Relaxed crystal structures

Ba5Nb3O13 (P63/m), relaxed in r2SCAN:
{"group": "P6_3/m", "cell": {"a": 10.86, "c": 7.927}, "sites": [["Ba", "4f", "1/3", "2/3", 0.0054], ["Ba", "6h", 0.011, 0.2568, 0.25], ["Nb", "6h", 0.4026, 0.3685, 0.25], ["O", "2a", 0, 0, 0.25], ["O", "6h", 0.1622, 0.6752, 0.25], ["O", "6h", 0.5308, 0.131, 0.25], ["O", "12i", 0.0967, 0.3468, 0.5652]]}

Sr5Nb3O13 (P63/m), relaxed in r2SCAN:
{"group": "P6_3/m", "cell": {"a": 10.529, "c": 7.415}, "sites": [["Sr", "4f", "1/3", "2/3", 0.0066], ["Sr", "6h", -0.0036, 0.2455, 0.25], ["Nb", "6h", 0.404, 0.3721, 0.25], ["O", "2a", 0, 0, 0.25], ["O", "6h", 0.1681, 0.6698, 0.25], ["O", "6h", 0.5286, 0.1371, 0.25], ["O", "12i", 0.0938, 0.3415, 0.5546]]}

Ba5V3O13 (P63/m), relaxed in r2SCAN:
{"group": "P6_3/m", "cell": {"a": 10.51, "c": 7.868}, "sites": [["Ba", "4f", "1/3", "2/3", 0.0013], ["Ba", "6h", 0.0159, 0.2625, 0.25], ["V", "6h", 0.4022, 0.366, 0.25], ["O", "2a", 0, 0, 0.25], ["O", "6h", 0.1514, 0.6701, 0.25], ["O", "6h", 0.5373, 0.1278, 0.25], ["O", "12i", 0.0942, 0.3485, 0.5759]]}

Ba5O(AsO4)3 (P63/m), relaxed in r2SCAN:
{"group": "P6_3/m", "cell": {"a": 10.512, "c": 7.867}, "sites": [["Ba", "4f", "1/3", "2/3", 0.0014], ["Ba", "6h", 0.0173, 0.2622, 0.25], ["As", "6h", 0.4027, 0.3668, 0.25], ["O", "2a", 0, 0, 0.25], ["O", "6h", 0.1483, 0.6656, 0.25], ["O", "6h", 0.537, 0.1262, 0.25], ["O", "12i", 0.0908, 0.3482, 0.5759]]}

Ba5Nb3O13 (P63/m), relaxed in PBEsol:
{"group": "P6_3/m", "cell": {"a": 10.76, "c": 7.851}, "sites": [["Ba", "4f", "1/3", "2/3", 0.0052], ["Ba", "6h", 0.0101, 0.2553, 0.25], ["Nb", "6h", 0.4023, 0.3684, 0.25], ["O", "2a", 0, 0, 0.25], ["O", "6h", 0.1641, 0.6766, 0.25], ["O", "6h", 0.5302, 0.1318, 0.25], ["O", "12i", 0.0975, 0.3461, 0.5639]]}
